Relaxed structures from a DFT study of interstitial Ge at the 90° Shockley partial in Ge (Fd-3m)

They can include metastable forms and reference structures, such as a clean host or a free molecule. Learned potentials proposed many of the starting structures, and made any amorphous part.

The defect in the dipole's cell (Ge577, charge -1), relaxed in r2SCAN:
577
Lattice="19.6782 -19.7375 0.0104 21.9969 19.7375 -0.0297 0 0 16.0607" pbc="T T T"
Ge 20.525 -16.852 0.035
Ge 22.802 -16.013 0.024
Ge 15.743 -13.559 0.027
Ge 22.704 -13.556 0.016
Ge 18.06 -12.731 0.025
Ge 24.981 -12.69 0.009
Ge 11.005 -10.285 0.026
Ge 18.022 -10.265 0.016
Ge 24.949 -10.248 0.002
Ge 20.343 -9.447 0.01
Ge 20.37 -6.984 0.007
Ge 15.726 -6.154 0.004
Ge 22.693 -6.161 0
Ge 29.572 -6.191 0.008
Ge 8.61 -6.143 0.01
Ge 36.325 -3.791 -0.001
Ge 8.526 -3.666 -0.001
Ge 15.827 -3.685 0.002
Ge 22.796 -3.7 -0.002
Ge 29.605 -3.747 0.012
Ge 3.831 -2.879 0.027
Ge 18.198 -2.875 -0.002
Ge 18.517 -0.422 0.003
Ge 38.362 -0.43 0.002
Ge 7.677 2.918 -0.004
Ge 21.151 2.875 -0.01
Ge 14.359 3.021 0.01
Ge 30.624 3.582 0.02
Ge 23.499 3.703 -0.013
Ge 37.839 3.713 0.015
Ge 16.661 3.769 -0.006
Ge 30.652 6.086 0.006
Ge 16.722 6.205 -0.005
Ge 23.611 6.164 -0.011
Ge 19.025 7.017 -0.012
Ge 25.954 6.971 -0.009
Ge 32.995 6.952 0.01
Ge 25.983 9.442 -0.008
Ge 19.042 9.468 -0.01
Ge 14.458 10.258 0.011
Ge 21.351 10.281 -0.01
Ge 28.316 10.258 0.002
Ge 14.431 12.69 0.042
Ge 21.315 12.736 -0.005
Ge 28.289 12.737 -0.007
Ge 16.718 13.513 -0.011
Ge 23.62 13.562 -0.009
Ge 23.524 16.022 -0.003
Ge 18.897 16.838 0.002
Ge 31.915 -2.98 0.14
Ge 3.526 -0.413 0.104
Ge 1.176 0.422 0.075
Ge 36.063 0.394 0.139
Ge 7.952 0.45 0.074
Ge 35.537 2.828 0.062
Ge 13.924 0.643 0.269
Ge 32.466 -0.637 0.67
Ge 11.606 0.65 1.301
Ge 34.738 -0.638 1.847
Ge 11.046 3.002 1.837
Ge 12.194 -6.079 1.947
Ge 12.231 -3.575 1.873
Ge 28.766 -0.45 1.927
Ge 24.328 0.408 1.926
Ge 8.719 7.066 1.934
Ge 17.058 -16.857 2.039
Ge 19.35 -16.013 2.038
Ge 19.239 -13.556 2.028
Ge 26.129 -13.527 2
Ge 14.505 -12.79 2.03
Ge 21.541 -12.73 2.02
Ge 14.501 -10.294 2.016
Ge 21.502 -10.273 2.013
Ge 28.376 -10.251 1.977
Ge 16.839 -9.459 2.025
Ge 30.689 -9.499 1.993
Ge 9.835 -9.429 2.033
Ge 23.804 -9.439 2.011
Ge 30.677 -7.082 1.997
Ge 16.87 -6.98 2.023
Ge 23.827 -6.988 2.006
Ge 9.84 -6.923 2.016
Ge 19.214 -6.166 2.016
Ge 26.135 -6.17 1.995
Ge 5.034 -3.691 2.039
Ge 19.318 -3.699 2.016
Ge 26.223 -3.718 1.993
Ge 35.21 -3.023 2.027
Ge 21.664 -2.871 2.001
Ge 28.532 -2.913 2.023
Ge 7.355 -2.828 2.047
Ge 14.673 -2.812 1.988
Ge 21.957 -0.416 1.981
Ge 17.489 0.429 2.032
Ge 39.395 0.417 2.025
Ge 4.277 2.886 2.024
Ge 17.719 2.886 2.006
Ge 24.654 2.86 1.981
Ge 34.166 3.545 2.029
Ge 27.049 3.644 1.976
Ge 20.039 3.712 2
Ge 6.519 3.769 1.984
Ge 13.275 3.899 1.991
Ge 27.128 6.126 1.989
Ge 34.158 6.064 2.01
Ge 20.145 6.171 1.997
Ge 13.301 6.303 2.002
Ge 29.489 6.923 2.029
Ge 15.611 7.036 2.004
Ge 22.467 6.995 1.998
Ge 29.506 9.428 2.009
Ge 15.612 9.462 2.013
Ge 22.499 9.457 2.001
Ge 17.903 10.284 2.005
Ge 24.821 10.278 1.999
Ge 17.864 12.727 2.009
Ge 24.795 12.745 2.002
Ge 20.152 13.557 2.004
Ge 27.116 13.578 2.003
Ge 20.051 16.007 2.007
Ge 22.332 16.846 2.004
Ge 22.039 19.309 2.029
Ge 32.965 -6.293 2.088
Ge 32.949 -3.875 2.137
Ge 15.178 -0.382 2.079
Ge 4.69 0.437 2.107
Ge 31.702 2.764 2.097
Ge 7.098 -0.355 2.204
Ge 31.052 0.361 2.354
Ge 11.746 -0.356 3.605
Ge 11.128 -2.762 3.911
Ge 27.648 0.376 3.923
Ge 35.753 0.358 3.872
Ge 9.894 3.853 3.86
Ge 9.876 6.274 3.917
Ge 20.523 -16.852 4.043
Ge 22.8 -16.01 4.038
Ge 15.729 -13.583 4.031
Ge 22.693 -13.56 4.028
Ge 18.049 -12.749 4.032
Ge 24.979 -12.729 4.017
Ge 11.003 -10.297 4.034
Ge 18.019 -10.282 4.026
Ge 24.936 -10.286 4.013
Ge 20.34 -9.46 4.021
Ge 27.227 -9.469 3.992
Ge 13.332 -9.426 4.015
Ge 20.368 -6.998 4.017
Ge 27.224 -7.043 4
Ge 13.348 -6.922 3.987
Ge 29.533 -6.315 3.998
Ge 22.686 -6.166 4.011
Ge 8.68 -6.057 4.036
Ge 15.709 -6.128 4.029
Ge 29.555 -3.911 4.003
Ge 22.784 -3.709 4.003
Ge 15.783 -3.646 4.033
Ge 8.67 -3.536 4.025
Ge 3.8 -2.888 4.037
Ge 18.177 -2.86 4.027
Ge 25.102 -2.886 3.992
Ge 3.484 -0.423 4.05
Ge 25.335 -0.429 3.972
Ge 38.172 -0.437 3.959
Ge 1.157 0.424 4.04
Ge 20.864 0.42 4.025
Ge 28.157 2.808 4.021
Ge 35.489 2.827 3.998
Ge 14.298 2.911 3.975
Ge 21.161 2.875 4.004
Ge 7.631 3.014 4.017
Ge 16.608 3.717 4.011
Ge 23.51 3.699 3.991
Ge 37.813 3.685 4.001
Ge 16.701 6.17 4.012
Ge 23.621 6.165 3.999
Ge 32.994 6.934 4.023
Ge 19.009 6.99 4.007
Ge 25.967 6.977 3.996
Ge 12.162 7.069 4.007
Ge 19.035 9.441 4.008
Ge 12.152 9.485 4.012
Ge 26.001 9.457 4.001
Ge 14.466 10.236 4.029
Ge 21.339 10.272 4.01
Ge 28.339 10.292 4.011
Ge 21.304 12.729 4.012
Ge 28.337 12.788 4.004
Ge 16.712 13.523 4.026
Ge 23.608 13.553 4.008
Ge 23.502 16.01 4.01
Ge 18.887 16.848 4.01
Ge 36.319 -3.774 4.058
Ge 31.785 -3.017 4.143
Ge 18.495 -0.407 4.08
Ge 14.038 0.451 4.058
Ge 30.597 3.585 4.127
Ge 30.641 6.086 4.069
Ge 14.447 12.653 4.059
Ge 8.063 0.626 4.306
Ge 31.205 -0.66 4.612
Ge 10.369 0.641 5.344
Ge 28.913 -0.66 5.722
Ge 10.929 2.983 5.869
Ge 17.024 -16.863 6.043
Ge 19.327 -16.029 6.046
Ge 19.225 -13.568 6.042
Ge 26.125 -13.514 6.038
Ge 14.552 -12.741 6.037
Ge 21.529 -12.743 6.037
Ge 14.525 -10.263 6.02
Ge 21.488 -10.286 6.031
Ge 28.38 -10.264 5.993
Ge 23.79 -9.461 6.02
Ge 30.68 -9.47 6.026
Ge 9.837 -9.447 6.046
Ge 16.857 -9.446 6.031
Ge 30.668 -7.052 6.029
Ge 16.885 -6.976 6.024
Ge 23.804 -7.013 6.019
Ge 9.842 -6.94 6.038
Ge 19.226 -6.166 6.024
Ge 26.108 -6.211 6.007
Ge 12.189 -6.089 6.012
Ge 26.155 -3.773 6
Ge 5.018 -3.712 6.03
Ge 19.334 -3.704 6.021
Ge 12.218 -3.586 5.983
Ge 28.455 -3.036 5.977
Ge 21.679 -2.873 6.017
Ge 35.145 -2.91 6.036
Ge 7.319 -2.824 6.022
Ge 21.973 -0.42 6.025
Ge 34.867 -0.442 5.95
Ge 24.305 0.422 6.001
Ge 39.336 0.407 5.975
Ge 4.279 2.897 6.033
Ge 17.705 2.877 6.021
Ge 24.628 2.874 6.009
Ge 13.238 3.745 5.994
Ge 20.036 3.703 6.012
Ge 27 3.682 6.006
Ge 34.306 3.672 6.032
Ge 6.527 3.791 6.043
Ge 34.226 6.145 6.024
Ge 13.27 6.189 6
Ge 20.143 6.165 6.014
Ge 27.111 6.152 6.015
Ge 8.733 7.043 5.951
Ge 15.576 6.992 6.022
Ge 22.468 6.984 6.01
Ge 29.466 6.963 6.047
Ge 15.593 9.431 6.037
Ge 22.499 9.446 6.012
Ge 29.497 9.45 6.027
Ge 17.892 10.255 6.019
Ge 24.821 10.264 6.012
Ge 17.86 12.698 6.021
Ge 24.79 12.732 6.011
Ge 20.142 13.559 6.017
Ge 27.108 13.56 6.011
Ge 20.047 16.017 6.02
Ge 22.332 16.851 6.018
Ge 22.032 19.318 6.005
Ge 32.969 -6.282 6.063
Ge 32.934 -3.866 6.102
Ge 14.628 -2.812 6.067
Ge 6.813 -0.386 6.132
Ge 4.513 0.431 6.076
Ge 17.318 0.433 6.091
Ge 31.974 2.812 6.104
Ge 14.893 -0.344 6.198
Ge 32.557 0.391 6.293
Ge 10.231 -0.389 7.619
Ge 27.93 0.333 7.824
Ge 10.85 -2.801 7.917
Ge 25.506 -0.435 7.941
Ge 36.015 0.417 7.889
Ge 9.893 3.842 7.909
Ge 22.795 -16.019 8.047
Ge 22.695 -13.564 8.043
Ge 24.972 -12.702 8.037
Ge 18.021 -10.266 8.045
Ge 24.935 -10.264 8.031
Ge 13.343 -9.453 8.03
Ge 27.233 -9.455 8.002
Ge 20.342 -9.448 8.04
Ge 13.373 -6.965 8.003
Ge 20.369 -6.985 8.037
Ge 27.237 -7.024 8.015
Ge 15.727 -6.156 8.034
Ge 22.692 -6.163 8.03
Ge 29.537 -6.243 8.032
Ge 8.612 -6.144 8.043
Ge 29.531 -3.817 8.021
Ge 36.293 -3.775 8.024
Ge 8.527 -3.668 8.031
Ge 15.829 -3.687 8.032
Ge 22.795 -3.701 8.028
Ge 18.2 -2.876 8.03
Ge 25.125 -2.88 8.014
Ge 18.519 -0.423 8.034
Ge 38.308 -0.443 8.015
Ge 20.852 0.421 8.014
Ge 28.199 2.801 7.968
Ge 35.534 2.837 8.032
Ge 7.677 2.917 8.026
Ge 21.151 2.874 8.023
Ge 14.36 3.022 8.043
Ge 30.607 3.581 8.045
Ge 23.498 3.702 8.021
Ge 37.836 3.718 8.028
Ge 16.662 3.769 8.028
Ge 30.652 6.082 8.036
Ge 16.721 6.205 8.03
Ge 23.611 6.163 8.022
Ge 9.867 6.263 7.961
Ge 33.006 6.92 8.041
Ge 12.165 7.038 8.002
Ge 19.025 7.014 8.024
Ge 25.954 6.972 8.026
Ge 25.983 9.442 8.025
Ge 12.156 9.458 8.008
Ge 19.043 9.464 8.03
Ge 14.454 10.259 8.043
Ge 21.35 10.283 8.019
Ge 28.316 10.258 8.039
Ge 21.313 12.739 8.02
Ge 28.29 12.737 8.026
Ge 16.705 13.524 8.016
Ge 23.618 13.564 8.02
Ge 23.522 16.025 8.022
Ge 18.876 16.831 8.027
Ge 20.516 -16.856 8.052
Ge 15.74 -13.556 8.053
Ge 18.058 -12.732 8.052
Ge 11.01 -10.305 8.057
Ge 31.817 -3.077 8.111
Ge 3.829 -2.878 8.053
Ge 3.506 -0.414 8.117
Ge 1.144 0.417 8.072
Ge 7.955 0.451 8.104
Ge 14.421 12.691 8.073
Ge 13.924 0.644 8.3
Ge 32.289 -0.733 8.451
Ge 11.606 0.651 9.333
Ge 34.523 -0.645 9.449
Ge 12.232 -3.578 9.904
Ge 11.045 3.004 9.869
Ge 17.066 -16.842 10.048
Ge 26.126 -13.528 10.03
Ge 21.542 -12.73 10.049
Ge 14.505 -10.291 10.045
Ge 21.501 -10.273 10.044
Ge 28.373 -10.252 10.007
Ge 30.686 -9.498 10.025
Ge 23.802 -9.442 10.042
Ge 30.669 -7.081 10.028
Ge 23.822 -6.992 10.038
Ge 9.843 -6.931 10.045
Ge 19.217 -6.165 10.048
Ge 26.13 -6.181 10.026
Ge 12.194 -6.082 9.977
Ge 19.322 -3.698 10.047
Ge 26.214 -3.729 10.026
Ge 21.67 -2.871 10.035
Ge 35.15 -2.947 10.016
Ge 14.674 -2.814 10.018
Ge 28.766 -0.485 9.961
Ge 21.965 -0.417 10.013
Ge 24.34 0.405 9.959
Ge 39.388 0.433 10.014
Ge 17.72 2.884 10.039
Ge 24.659 2.858 10.014
Ge 27.055 3.638 10.008
Ge 20.04 3.71 10.034
Ge 6.514 3.768 10.012
Ge 13.274 3.902 10.023
Ge 34.182 6.032 10.049
Ge 27.133 6.121 10.02
Ge 20.146 6.168 10.031
Ge 13.3 6.307 10.035
Ge 15.609 7.043 10.037
Ge 22.466 6.997 10.029
Ge 8.717 7.066 9.965
Ge 29.509 9.42 10.042
Ge 15.608 9.471 10.047
Ge 22.499 9.458 10.03
Ge 17.898 10.298 10.036
Ge 24.821 10.28 10.03
Ge 17.854 12.745 10.038
Ge 24.794 12.747 10.031
Ge 20.15 13.555 10.029
Ge 27.115 13.58 10.033
Ge 20.054 16.004 10.024
Ge 22.331 16.85 10.027
Ge 22.031 19.314 10.038
Ge 19.359 -16.009 10.061
Ge 19.241 -13.552 10.057
Ge 14.515 -12.786 10.062
Ge 16.843 -9.457 10.056
Ge 9.839 -9.441 10.062
Ge 16.873 -6.978 10.053
Ge 32.952 -6.271 10.112
Ge 32.908 -3.848 10.144
Ge 5.032 -3.688 10.067
Ge 28.524 -2.941 10.05
Ge 7.353 -2.827 10.076
Ge 15.177 -0.384 10.11
Ge 4.675 0.435 10.126
Ge 17.489 0.427 10.063
Ge 31.714 2.735 10.101
Ge 4.27 2.886 10.05
Ge 34.202 3.473 10.066
Ge 29.496 6.913 10.064
Ge 7.089 -0.354 10.229
Ge 31.073 0.311 10.338
Ge 33.915 0.694 11.368
Ge 11.745 -0.357 11.635
Ge 11.127 -2.763 11.94
Ge 9.891 3.857 11.891
Ge 9.876 6.28 11.948
Ge 24.981 -12.728 12.048
Ge 24.938 -10.284 12.044
Ge 27.23 -9.467 12.024
Ge 13.334 -9.43 12.046
Ge 20.375 -6.99 12.049
Ge 27.227 -7.04 12.033
Ge 13.348 -6.925 12.018
Ge 29.537 -6.308 12.034
Ge 22.692 -6.163 12.045
Ge 29.56 -3.904 12.043
Ge 22.792 -3.707 12.039
Ge 25.113 -2.887 12.03
Ge 38.362 -0.455 12.032
Ge 25.347 -0.432 12.007
Ge 27.666 0.365 11.957
Ge 28.17 2.796 12.048
Ge 14.297 2.911 12.005
Ge 21.164 2.874 12.035
Ge 7.627 3.017 12.046
Ge 16.607 3.718 12.041
Ge 23.514 3.699 12.022
Ge 37.889 3.733 12.028
Ge 16.7 6.171 12.041
Ge 23.623 6.166 12.028
Ge 19.008 6.994 12.036
Ge 25.969 6.976 12.024
Ge 12.163 7.078 12.039
Ge 19.033 9.447 12.035
Ge 12.154 9.497 12.044
Ge 26.002 9.457 12.029
Ge 21.339 10.274 12.038
Ge 28.34 10.291 12.04
Ge 21.304 12.731 12.039
Ge 28.337 12.788 12.034
Ge 16.702 13.583 12.042
Ge 23.607 13.556 12.037
Ge 23.502 16.014 12.037
Ge 18.915 16.826 12.042
Ge 20.52 -16.849 12.075
Ge 22.798 -16.009 12.068
Ge 22.694 -13.558 12.058
Ge 15.757 -13.546 12.062
Ge 18.073 -12.727 12.066
Ge 11.008 -10.311 12.063
Ge 18.032 -10.265 12.058
Ge 20.35 -9.449 12.053
Ge 8.68 -6.058 12.062
Ge 15.709 -6.129 12.059
Ge 36.303 -3.69 12.057
Ge 15.784 -3.647 12.063
Ge 8.669 -3.536 12.053
Ge 3.799 -2.885 12.065
Ge 18.177 -2.861 12.057
Ge 3.479 -0.421 12.074
Ge 18.496 -0.408 12.109
Ge 1.152 0.425 12.061
Ge 20.866 0.419 12.054
Ge 14.036 0.45 12.088
Ge 30.655 6.058 12.099
Ge 33.007 6.915 12.056
Ge 14.465 10.264 12.06
Ge 14.442 12.69 12.088
Ge 31.793 -3.007 12.187
Ge 35.574 2.879 12.153
Ge 30.622 3.544 12.155
Ge 36.112 0.451 12.333
Ge 8.056 0.628 12.332
Ge 31.258 -0.646 12.696
Ge 10.365 0.641 13.371
Ge 28.928 -0.643 13.774
Ge 10.927 2.983 13.898
Ge 28.387 -10.254 14.026
Ge 26.118 -6.203 14.041
Ge 12.189 -6.089 14.042
Ge 26.176 -3.767 14.04
Ge 12.217 -3.587 14.013
Ge 28.481 -3.019 14.025
Ge 21.68 -2.872 14.048
Ge 24.305 0.423 14.029
Ge 39.435 0.425 14.047
Ge 17.705 2.876 14.05
Ge 24.635 2.874 14.039
Ge 13.236 3.746 14.022
Ge 20.036 3.703 14.04
Ge 27.011 3.679 14.033
Ge 27.114 6.149 14.041
Ge 13.27 6.191 14.029
Ge 20.143 6.166 14.041
Ge 15.575 6.998 14.048
Ge 22.468 6.985 14.038
Ge 8.736 7.051 13.983
Ge 22.499 9.448 14.041
Ge 17.889 10.271 14.039
Ge 24.821 10.265 14.04
Ge 17.856 12.72 14.034
Ge 24.789 12.733 14.04
Ge 20.149 13.553 14.05
Ge 27.107 13.561 14.04
Ge 17.044 -16.856 14.088
Ge 19.343 -16.021 14.088
Ge 19.237 -13.56 14.078
Ge 26.127 -13.508 14.07
Ge 14.563 -12.735 14.073
Ge 21.538 -12.736 14.07
Ge 14.528 -10.258 14.052
Ge 21.495 -10.28 14.064
Ge 23.797 -9.455 14.052
Ge 30.687 -9.454 14.06
Ge 9.837 -9.445 14.07
Ge 16.861 -9.441 14.063
Ge 16.887 -6.973 14.056
Ge 23.813 -7.007 14.052
Ge 30.681 -7.031 14.066
Ge 9.841 -6.939 14.065
Ge 19.227 -6.163 14.056
Ge 32.98 -6.246 14.107
Ge 5.016 -3.71 14.061
Ge 19.334 -3.702 14.052
Ge 35.181 -2.889 14.09
Ge 7.317 -2.823 14.051
Ge 14.628 -2.813 14.096
Ge 21.974 -0.42 14.054
Ge 4.507 0.432 14.107
Ge 17.318 0.432 14.119
Ge 4.277 2.9 14.065
Ge 34.312 3.693 14.124
Ge 6.526 3.794 14.075
Ge 34.234 6.162 14.077
Ge 29.471 6.952 14.07
Ge 15.592 9.439 14.062
Ge 29.499 9.443 14.053
Ge 20.062 16.007 14.059
Ge 22.343 16.853 14.052
Ge 22.096 19.325 14.07
Ge 32.957 -3.819 14.157
Ge 6.809 -0.384 14.16
Ge 34.991 -0.422 14.244
Ge 14.893 -0.345 14.227
Ge 32.003 2.788 14.151
Ge 32.657 0.383 14.442
Ge 10.229 -0.388 15.647
Ge 10.848 -2.801 15.946
Ge 27.918 0.346 15.856
Ge 9.893 3.843 15.938
Ge 27.25 -9.431 16.034
Ge 13.373 -6.962 16.034
Ge 27.265 -6.992 16.048
Ge 25.127 -2.876 16.044
Ge 25.499 -0.432 15.972
Ge 20.85 0.423 16.041
Ge 28.207 2.811 16.002
Ge 9.868 6.264 15.991
Ge 12.166 7.038 16.031
Ge 12.159 9.459 16.038
Ge 13.343 -9.45 16.062
